Relaxed structures: amorphous Al63Y28Si9 oxide

A learned potential made each cell by melting and quenching, and DFT then relaxed it at 0 K.

A cell of the glass, with its volume free (Al25O62Si4Y11), relaxed in r2SCAN+rVV10:
102
Lattice="10.7381 0 0 0 10.7381 0 0 0 10.7381" pbc="T T T"
Y 7.482 8.922 0.018
O 5.129 8.21 0.149
O 9.233 1.69 0.152
Y 5.404 5.079 0.26
O 6.671 0.264 0.74
O 7.07 3.183 0.744
O 0.924 4.053 0.664
O 2.216 9.006 0.827
O 3.491 5.867 0.888
O 3.621 3.375 0.955
Al 10.303 0.55 1.14
O 9.202 9.877 1.258
Al 3.955 1.571 1.376
Y 9.627 3.541 1.526
Y 0.311 8.088 1.486
Al 2.277 4.759 1.632
O 4.198 10.399 1.668
Y 3.756 7.738 1.877
Al 2.476 10.249 2.279
O 5.416 1.769 2.447
Al 6.443 3.151 2.395
O 1.502 6.444 2.433
Al 5.814 10.707 2.354
O 2.618 1.327 2.519
O 10.347 1.72 2.515
O 5.728 4.736 2.542
O 0.67 10.206 2.517
O 6.947 9.283 2.64
O 9.382 7.924 2.944
Al 8.65 9.527 2.883
O 2.15 4.06 3.299
O 7.854 3.176 3.446
O 5.34 7.375 3.434
O 2.844 8.992 3.48
O 10.019 4.625 3.577
Al 0.123 0.596 3.796
Al 6.03 5.846 3.827
Al 2.543 2.464 3.868
O 7.832 5.732 4.131
O 5.487 10.43 4.186
O 9.215 10.606 4.191
Si 8.637 4.275 4.347
Al 8.867 7.175 4.386
Al 6.027 8.739 4.387
Y 1.12 5.605 4.522
O 4.094 2.853 4.71
O 1.423 1.343 4.774
O 7.577 8.104 5.103
Al 2.465 8.793 5.123
O 5.647 5.441 5.488
O 10.218 7.095 5.46
O 0.929 9.651 5.477
Y 4.973 1.081 5.783
O 2.322 7.176 5.762
Al 8.786 0.152 5.905
O 8.761 4.002 5.913
Al 4.622 4.095 5.858
O 5.299 8.283 6.054
O 3.32 10.041 6.119
O 0.826 3.931 6.218
Al 1.819 0.431 6.359
O 7.179 0.597 6.406
O 9.871 1.437 6.418
Al 10.604 8.578 6.416
Al 10.059 3.151 6.737
O 3.264 4.676 6.764
O 2.883 1.807 6.878
O 5.656 3.051 6.872
Y 6.87 6.894 6.899
O 9.305 9.589 6.935
Al 2.176 3.348 7.216
Al 4.54 9.303 7.216
Y 2.553 6.459 7.846
O 5.15 0.04 7.894
O 0.586 7.949 7.906
O 1.24 0.024 7.963
Al 6.844 0.378 8.117
O 8.912 6.595 8.302
Si 6.154 3.361 8.377
O 10.345 3.002 8.473
O 7.025 4.724 8.49
O 6.257 8.261 8.552
O 3.643 8.513 8.564
Y 10.08 0.725 8.759
O 6.966 2.031 8.93
Si 10.375 7.077 8.912
O 2.077 3.614 8.988
O 0.707 5.819 9.035
O 4.556 6.231 9.012
O 8.007 10.507 9.256
O 4.883 3.541 9.357
Si 4.945 7.748 9.373
Al 8.176 5.547 9.599
Al 0.356 4.162 9.677
Y 2.445 10.272 9.709
Al 3.347 2.95 9.983
O 9.435 4.649 10.34
O 10.024 7.808 10.302
O 3.525 1.264 10.367
O 0.623 0.285 10.522
Al 7.485 1.591 10.675
O 7.175 6.452 10.695

A cell of the glass, with its volume free (Al25O60Si3Y11), relaxed in r2SCAN+rVV10:
99
Lattice="10.7872 0 0 0 10.7872 0 0 0 10.7872" pbc="T T T"
O 2.782 0.16 0.035
Al 7.756 2.689 0.014
Al 5.098 3.691 0.024
O 1.379 5.813 0.079
O 2.486 3.344 0.315
O 7.28 1.049 0.415
O 8.816 8.485 0.415
Al 1.092 10.43 0.429
O 6.753 4.094 0.506
O 9.462 5.832 0.557
Al 10.16 4.293 0.796
Y 7.397 6.244 0.897
O 1.232 8.744 0.949
Al 2.833 1.751 1.005
O 6.078 9.725 1.018
O 4.592 2.413 1.125
O 9.13 2.868 1.117
O 0.76 1.092 1.37
Si 6.841 0.19 1.729
Y 4.235 8.794 1.728
Y 2.142 5.12 1.997
Al 8.973 8.911 2.095
Al 10.406 2.196 2.189
O 3.571 6.786 2.212
O 0.319 3.874 2.254
O 8.183 10.415 2.517
O 6.208 6.318 2.736
Al 1.21 8.382 2.701
O 5.917 0.91 2.84
O 3.053 1.413 2.786
Al 4.678 2.281 2.928
O 0.859 6.685 2.989
O 8.361 7.55 3.041
O 10.454 9.177 3.017
O 2.563 9.451 3.059
O 4.159 4.191 3.179
Al 4.632 5.907 3.26
O 5.614 8.946 3.547
O 9.735 1.826 3.738
Al 6.749 7.654 3.777
Al 2.398 0.187 3.905
Y 9.956 6.29 4.304
Y 9.705 10.535 4.583
O 5.011 2.321 4.658
O 0.955 0.431 4.81
O 9.028 4.404 4.985
O 4.581 6.016 4.98
Y 5.645 10.771 4.994
Al 4.573 3.991 5.108
Al 9.86 2.859 5.159
O 3.394 0.061 5.385
O 6.867 7.282 5.496
O 7.763 10.468 5.605
O 0.705 2.954 5.812
O 9.629 8.066 5.779
O 1.783 8.421 5.877
O 3.065 4.076 5.99
O 0.507 5.852 6.044
Al 5.191 7.12 6.236
O 4.757 8.805 6.244
O 8.866 2.035 6.414
Al 3.136 9.341 6.391
O 5.767 4.192 6.456
Al 1.425 4.401 6.513
Y 1.855 1.245 6.721
Al 8.072 7.781 6.693
Al 0.332 8.409 6.77
Al 7.909 0.67 7.046
Y 7.823 4.05 6.956
O 10.691 10.117 7.13
O 6.258 1.209 7.247
O 8.456 6.167 7.334
Al 10.183 5.935 7.439
O 10.146 4.238 7.677
O 3.709 1.92 7.774
O 4.764 6.525 7.85
O 7.43 8.785 7.886
Y 4.19 4.304 7.953
O 2.681 10.076 7.951
O 1.978 4.463 8.247
O 0.037 7.384 8.233
O 0.211 1.505 8.45
Si 5.127 1.451 8.395
Si 10.296 0.026 8.542
O 8.683 0.208 8.602
Al 10.018 2.946 8.794
O 8.308 2.963 9.145
O 5.111 0.054 9.245
O 5.462 2.801 9.293
Al 3.568 9.99 9.45
Al 4.767 6.912 9.582
Y 7.16 9.474 9.814
O 0.078 10.025 9.833
Al 1.656 4.353 9.937
O 0.072 3.64 10.135
O 3.872 8.383 10.118
O 4.388 5.203 10.151
O 6.323 7.34 10.253
Y 10.746 7.491 10.44

A cell of the glass, with its volume free (Al25O62Si4Y11), relaxed in r2SCAN+rVV10:
102
Lattice="10.8104 0 0 0 10.8104 0 0 0 10.8104" pbc="T T T"
O 5.026 6.915 0.064
O 9.747 2.654 0.163
O 7.59 8.872 0.228
O 4.92 4.174 0.413
O 0.014 7.827 0.518
O 2.74 8.69 0.55
O 7.773 0.592 0.887
Si 4.537 5.663 0.929
Y 9.183 4.403 1.245
O 2.945 5.639 1.233
Al 4.204 9.449 1.166
O 1.722 2.01 1.361
Y 6.192 1.988 1.388
O 0.703 4.954 1.437
Al 1.231 8.727 1.436
Y 9.99 0.832 1.615
Al 2.1 3.803 1.69
Y 8.872 7.832 1.727
O 4.005 0.25 1.783
O 1.105 10.395 1.94
O 7.236 3.802 1.953
O 5.273 8.527 2.159
Al 2.403 0.686 2.345
O 5.297 5.851 2.432
O 9.29 9.717 2.669
O 9.702 2.804 2.882
Al 0.67 6.016 2.881
O 1.219 7.733 2.884
O 5.021 2.936 3.029
O 9.714 6.02 2.96
Al 6.081 4.325 3.142
O 7.372 7.253 3.214
Si 5.772 7.365 3.151
O 2.515 3.737 3.356
O 2.399 1.173 4.037
O 7.587 1.77 4.095
Al 3.747 2.575 4.217
Si 9.091 2.4 4.321
O 1.417 5.918 4.502
O 5.124 7.415 4.587
O 10.064 1.078 4.722
O 6.643 4.859 4.68
Al 1.342 7.732 4.702
Y 9.025 9.85 4.846
Y 8.585 5.912 4.91
O 4.756 1.311 5.134
Al 0.971 1.462 5.17
Al 2.029 4.382 5.234
O 10.618 8.286 5.264
Al 6.482 1.313 5.416
O 0.887 3.118 5.437
O 8.966 3.536 5.5
O 3.736 3.826 5.512
O 2.702 8.463 5.496
O 7.096 10.532 5.739
Al 4.181 7.643 5.983
O 8.093 7.782 5.99
Y 3.556 10.65 6.34
O 1.422 0.352 6.42
Y 5.604 4.443 6.553
O 10.116 6.104 6.608
O 6.803 2.469 6.811
Al 9.717 7.854 6.843
O 4.221 6.223 6.977
O 1.794 4.954 7.064
O 4.712 8.851 7.142
O 9.514 9.645 7.158
Al 8.485 3.387 7.257
Y 6.976 9.124 7.367
Al 0.198 5.131 7.733
O 7.604 4.912 7.805
O 5.273 0.606 7.906
Al 3.213 5.224 7.995
O 10.085 3.725 8.096
Y 0.445 10.413 8.235
O 4.325 3.933 8.349
Al 6.83 1.411 8.445
O 8.571 1.911 8.378
O 9.22 7.439 8.604
O 2.854 10.353 8.585
O 1.015 8.336 8.714
O 6.6 7.433 8.841
Al 7.925 6.241 9.018
Y 3.203 8.232 9.119
O 7.342 10.56 9.117
Al 4.31 0.212 9.29
O 0.727 1.557 9.294
Al 9.99 2.431 9.291
O 2.846 6.13 9.426
O 0.331 5.721 9.492
Al 10.638 7.42 9.627
Al 4.659 3.149 9.822
O 6.161 2.223 9.906
O 3.654 1.653 10.094
O 4.953 9.574 10.286
Al 1.958 2.068 10.381
Al 6.154 8.129 10.357
O 9.761 10.424 10.375
O 2.213 3.764 10.545
Si 8.15 10.348 10.506
Al 1.716 5.443 10.61
O 8.338 6.025 10.747

A cell of the glass, with its volume free (Al25O60Si3Y11), relaxed in r2SCAN+rVV10:
99
Lattice="10.6009 0 0 0 10.6009 0 0 0 10.6009" pbc="T T T"
O 9.395 6.115 0.083
Al 3.008 8.732 0.074
O 2.181 10.256 0.12
O 0.145 1.388 0.153
Al 8.853 4.334 0.312
O 4.054 5.497 0.319
Al 0.385 10.145 0.579
O 6.051 9.869 0.719
O 2.51 2.48 0.969
O 9.157 10.35 0.982
O 10.509 3.772 1.161
Al 7.71 9.382 1.303
O 5.461 1.936 1.448
Al 2.928 6.456 1.392
O 0.636 8.564 1.475
O 3.665 8.128 1.593
O 8.083 3.368 1.683
Y 4.857 4.127 2.006
Y 9.76 7.14 2.033
Al 5.66 0.332 2.091
Y 9.625 1.566 2.277
O 0.869 0.202 2.434
O 1.315 5.92 2.418
O 7.809 7.993 2.414
Al 0.379 4.417 2.716
O 7.223 0.057 2.872
O 3.69 5.845 2.88
O 4.207 10.461 2.938
Y 2.62 1.522 2.998
Si 7.988 4.196 3.107
O 9.349 5.157 3.092
O 6.63 5.081 3.173
Al 0.916 9.189 3.168
Al 3.934 8.74 3.26
O 0.677 2.927 3.603
O 3.844 3.207 3.701
O 2.314 8.265 3.846
Al 2.377 6.408 4
O 10.252 8.289 3.988
Y 6.861 7.219 4.25
O 9.492 0.657 4.332
O 8.099 3.116 4.286
O 4.94 8.037 4.476
Al 7.925 10.51 4.487
O 2.012 0.552 4.885
O 0.93 6.106 5.079
Al 3.717 3.933 5.269
O 3.312 5.687 5.43
Al 10.25 7.292 5.415
O 7.739 8.973 5.373
Y 0.275 1.8 5.544
O 8.732 6.421 5.581
O 7.046 0.671 5.877
Y 7.082 2.772 6.144
O 5.054 3.437 6.26
O 2.235 3.572 6.287
Al 2.545 10.502 6.396
Al 1.605 5.264 6.532
O 6.389 6.583 6.471
Si 7.863 6.136 6.932
Y 4.291 7.119 6.859
Al 7.379 9.845 6.883
O 0.024 8.079 6.957
O 3.415 9.109 7.002
O 0.874 0.019 7.132
O 3.78 0.922 7.127
O 9.356 2.322 7.093
O 7.877 4.535 7.291
O 0.033 5.056 7.368
Si 10.479 9.486 7.75
O 8.953 10.085 7.663
Al 9.458 3.903 7.819
O 2.176 6.424 7.797
Y 3.749 2.927 8.052
O 6.131 9.581 8.087
Al 4.403 10.203 8.188
O 8.527 6.808 8.255
O 4.28 5.295 8.354
Y 0.248 6.717 8.979
O 1.904 2.234 9.071
Y 9.168 1.183 9.208
O 0.126 9.21 9.342
Al 2.88 5.738 9.382
O 5.997 6.966 9.422
O 7.172 1.481 9.455
O 9.498 3.462 9.501
O 4.246 8.936 9.491
O 4.336 0.982 9.574
Al 5.493 5.226 9.712
O 5.18 3.454 9.797
O 1.511 4.746 9.806
Al 6.035 8.747 9.789
Al 7.769 6.714 9.888
Al 2.707 1.254 10.286
Al 5.731 1.884 10.281
Al 1.012 3.133 10.44
O 7.2 5.061 10.405
O 2.221 7.157 10.361
O 7.764 8.414 10.363

A cell of the glass, with its volume free (Al25O62Si4Y11), relaxed in r2SCAN+rVV10:
102
Lattice="10.8614 0 0 0 10.8614 0 0 0 10.8614" pbc="T T T"
O 8.872 9.506 0.016
O 0.702 5.945 0.077
O 3.936 4.867 0.311
O 5.759 6.814 0.5
Y 2.689 6.91 0.49
O 9.919 1.145 0.614
O 6.335 10.05 0.749
Y 0.699 2.548 1.302
Al 1.355 9.998 1.318
O 7.52 1.927 1.427
O 2.714 8.882 1.395
Si 6.75 3.336 1.522
Al 0.005 5.868 1.66
O 2.047 0.647 1.939
O 10.66 9.547 1.934
Y 8.458 10.751 1.916
Al 4.004 4.272 2.035
O 7.596 4.613 1.961
O 2.678 3.191 2.133
O 9.498 6.847 2.121
Y 4.228 10.298 2.102
Al 5.57 6.921 2.232
O 10.587 4.252 2.312
O 1.46 6.572 2.413
O 5.418 3.215 2.487
O 4.325 5.837 2.83
Al 8.296 5.855 2.92
O 5.188 8.507 3.005
O 6.947 6.914 3.333
Al 10.201 8.554 3.337
Al 2.622 1.894 3.351
O 8.505 9.072 3.476
O 0.863 2.018 3.742
O 3.869 0.708 3.827
Al 6.787 8.882 3.811
O 6.682 10.792 3.832
O 9.363 0.901 3.85
Si 1.43 6.74 4.041
Al 0.131 0.526 4.389
O 10.796 7.229 4.391
O 0.408 9.688 4.387
Y 10.539 3.822 4.462
O 8.697 5.063 4.451
O 3.415 3.088 4.6
O 1.501 5.19 4.579
O 2.588 7.724 4.585
Y 5.325 2.076 4.658
Al 8.015 0.507 4.879
Y 4.642 7.075 5.075
O 7.38 2.036 5.502
O 6.352 8.474 5.489
Al 2.522 4.176 5.581
Al 7.939 5.719 5.875
O 0.843 0.663 6.041
O 6.184 5.596 6.033
Y 1.633 9.247 6.217
O 8.397 10.272 6.208
O 1.171 3.349 6.282
O 9.793 2.322 6.44
O 8.775 7.198 6.397
O 3.547 5.308 6.452
Al 7.696 8.614 6.534
Al 8.175 2.86 6.831
Si 0.479 2.004 6.905
O 5.178 2.92 6.862
O 1.265 7.121 6.932
O 3.917 7.789 7.011
O 8.509 4.593 7.082
Al 5.104 4.671 7.08
Al 10.425 7.296 7.326
O 10.564 9.063 7.503
Al 2.702 6.518 7.776
Al 9.187 10.098 7.805
O 2.961 10.181 7.916
O 7.913 8.897 8.241
O 7.321 2.794 8.335
O 0.82 1.802 8.414
Al 3.909 8.805 8.451
Al 5.582 2.372 8.568
O 10.251 6.069 8.563
O 2.126 5.095 8.725
O 4.941 4.947 8.799
Al 8.781 5.124 8.79
O 9.366 0.472 8.965
O 3.942 2.51 9.224
O 3.021 7.539 9.306
O 5.381 9.237 9.339
Y 2.438 0.835 9.388
O 6.21 0.923 9.459
O 7.438 5.978 9.531
Al 0.52 4.792 9.592
O 9.702 3.918 9.736
Al 3.182 4.02 9.733
Y 8.361 2.153 10.144
Y 7.342 8.188 10.219
Al 5.878 5.324 10.271
Si 5.513 10.588 10.292
O 1.577 3.397 10.394
Al 10.153 10.598 10.396
O 1.007 10.344 10.46
O 4.062 0.15 10.833
O 6.392 3.672 10.806

A cell of the glass, with its volume free (Al25O60Si3Y11), relaxed in r2SCAN+rVV10:
99
Lattice="10.5445 0 0 0 10.5445 0 0 0 10.5445" pbc="T T T"
Al 2.532 0.71 0.146
Al 7.097 1.615 0.176
O 7.313 3.34 0.347
O 0.96 10.455 0.389
O 9.614 5.001 0.516
Al 2.99 3.44 0.606
Al 10.022 0.829 0.717
O 1.848 7.846 0.827
Al 0.258 8.749 0.769
O 1.504 4.579 0.88
Al 3.578 8.381 0.899
Al 8.792 6.44 1.232
O 6.682 8.33 1.334
O 9.358 9.837 1.263
O 3.491 10.073 1.408
O 3.383 1.871 1.456
Al 2.643 6.018 1.532
Al 0.008 3.953 1.62
O 7.116 0.735 1.713
O 10.352 2.206 1.724
O 3.672 4.574 1.86
O 10.078 7.433 1.95
Al 7.737 9.586 1.926
Al 7.197 3.948 2.001
O 7.469 5.662 2.052
O 3.921 7.223 2.197
Si 3.702 0.693 2.548
O 5.743 3.102 2.532
O 8.072 2.941 3.13
O 1.773 6.241 3.139
Al 6.659 1.71 3.346
Al 4.537 4.089 3.283
O 5.047 0.771 3.429
O 10.405 4.339 3.397
Al 0.508 7.488 3.443
O 7.994 8.775 3.412
Y 6.431 7.213 3.523
O 2.54 0.702 3.682
O 1.798 8.672 3.792
Al 3.198 7.5 3.877
Y 9.755 2.035 4.208
O 5.269 5.353 4.216
O 4.571 8.497 4.341
O 3.425 3.287 4.379
O 10.398 0.019 4.581
O 7.757 0.765 4.562
Al 9.283 4.956 4.663
O 7.861 5.853 4.699
Al 1.527 10.186 4.671
Y 1.832 4.639 4.784
O 10.195 7.565 4.947
O 6.026 2.472 5.284
Y 8.668 9.256 5.331
Y 3.94 1.424 5.423
O 2.918 6.496 5.359
O 8.808 3.58 5.728
Y 6.527 4.549 5.822
O 6.821 8.071 5.752
O 0.803 2.826 5.908
O 0.003 5.36 5.913
Al 5.298 8.83 5.87
Al 6.917 1.171 6.053
O 2.174 10.542 6.286
O 5.586 0.008 6.38
Al 10.372 6.997 6.673
Al 10.232 3.881 6.937
Al 3.191 6.955 7.008
O 4.17 8.405 7.174
O 8.065 0.93 7.334
O 9.674 8.6 7.279
O 4.009 2.245 7.474
O 1.489 7.246 7.572
O 4.03 5.652 7.82
Y 1.877 2.219 7.935
O 6.411 3.852 7.973
O 1.036 4.283 8.131
O 9.358 6.217 8.075
Y 1.199 9.48 8.123
O 0.055 0.851 8.223
O 9.242 3.136 8.305
Si 9.134 1.511 8.391
Al 5.177 2.804 8.645
Y 5.077 9.929 8.628
Al 8.803 7.935 8.784
O 7.133 8.732 8.904
O 2.948 10.505 9.135
Y 7.882 4.805 9.333
Si 4.369 5.48 9.391
O 5.825 1.383 9.526
Y 0.851 5.917 9.51
O 10.385 8.206 9.685
O 4.267 3.852 9.805
O 5.849 6.011 9.795
O 8.727 1.181 9.982
O 2.046 2.326 10.081
O 4.722 8.418 10.135
O 3.122 6.095 10.23
O 8.141 6.937 10.231
Al 6.413 7.712 10.246
